Relaxed point defects in ZrSiO4 (I41/a)

Each is one defect in a periodic cell, named by the atoms that it adds and removes. Nearby atoms may have rearranged, and its site needn't be the most stable one. Unless it was free, the lattice is the bulk crystal's, which may come from another functional.

One O vacancy (O63Si16Zr16, charge +1, atomic moments summing to 0.6 μB), loosely relaxed in r2SCAN:
95
Lattice="-9.4771 0 0 0 -9.4771 0 -4.7385 -4.7385 10.5344" pbc="T T T"
O -5.88 -6.658 0.472
O -1.153 -6.658 0.464
O -8.34 -5.178 0.484
O -3.605 -5.172 0.472
O -5.89 -1.907 0.5
O -1.138 -1.939 0.508
O -8.361 -0.433 0.529
O -3.567 -0.429 0.506
Zr -9.462 -8.252 1.287
Zr -4.755 -8.304 1.305
Si -7.104 -5.918 1.295
Si -2.391 -5.939 1.278
Zr -9.486 -3.567 1.316
Zr -4.749 -3.539 1.283
Si -7.138 -1.198 1.32
Si -2.345 -1.181 1.335
O -3.103 -7.177 2.103
O -7.838 -7.141 2.118
O -6.368 -4.685 2.107
O -1.645 -4.74 2.119
O -7.877 -2.42 2.13
O -3.12 -2.424 2.114
O -6.438 -9.455 2.174
O -1.543 -9.465 2.163
O -3.98 -9.446 3.112
O -10.193 -7.169 3.136
O -5.476 -7.164 3.1
O -8.726 -4.701 3.122
O -4.034 -4.742 3.079
O -5.465 -2.415 3.13
O -10.296 -2.546 3.173
Si -4.716 -10.665 3.95
Zr -7.104 -8.28 3.925
Zr -2.341 -8.296 3.912
Si -4.749 -5.96 3.935
Si -9.467 -5.921 3.945
Zr -2.483 -3.669 3.889
Zr -7.073 -3.568 3.916
Si -9.773 -11.196 4.445
O -8.194 -11.348 4.695
O -3.501 -6.662 4.745
O -3.472 -11.405 4.758
O -10.688 -9.913 4.775
O -5.924 -9.905 4.778
O -8.243 -6.651 4.771
O -10.703 -5.17 4.752
O -5.947 -5.186 4.75
O -8.254 -9.037 5.739
O -10.701 -7.548 5.748
O -5.944 -2.802 5.746
O -10.485 -2.706 5.682
O -3.505 -9.018 5.764
O -5.955 -7.534 5.762
O -8.208 -4.278 5.753
O -3.48 -4.268 5.766
Zr -11.9 -10.604 6.626
Zr -7.056 -10.627 6.573
Si -9.466 -8.284 6.564
Si -4.731 -8.269 6.576
Zr -11.842 -5.929 6.575
Zr -7.092 -5.926 6.571
Si -4.735 -3.545 6.58
Si -9.369 -3.575 6.657
O -8.684 -11.77 7.404
O -3.993 -11.789 7.394
O -10.218 -9.511 7.385
O -5.462 -9.492 7.404
O -3.987 -7.052 7.397
O -8.738 -7.048 7.386
O -5.476 -4.773 7.386
O -10.241 -4.742 7.376
O -11.086 -11.815 8.353
O -6.346 -11.792 8.389
O -12.58 -9.501 8.394
O -7.841 -9.493 8.379
O -11.095 -7.048 8.39
O -6.371 -7.039 8.399
O -12.589 -4.776 8.398
O -7.887 -4.726 8.358
Si -11.838 -13.023 9.198
Si -7.107 -13.01 9.205
Zr -4.749 -10.65 9.217
Zr -9.463 -10.643 9.204
Si -11.842 -8.266 9.213
Si -7.105 -8.274 9.212
Zr -9.471 -5.918 9.218
Zr -4.74 -5.908 9.223
O -10.62 -13.768 10.03
O -5.898 -13.778 10.017
O -13.06 -12.271 10.01
O -8.334 -12.274 10.025
O -10.62 -9.019 10.019
O -5.881 -9.021 10.026
O -13.068 -7.536 10.031
O -8.343 -7.536 10.018
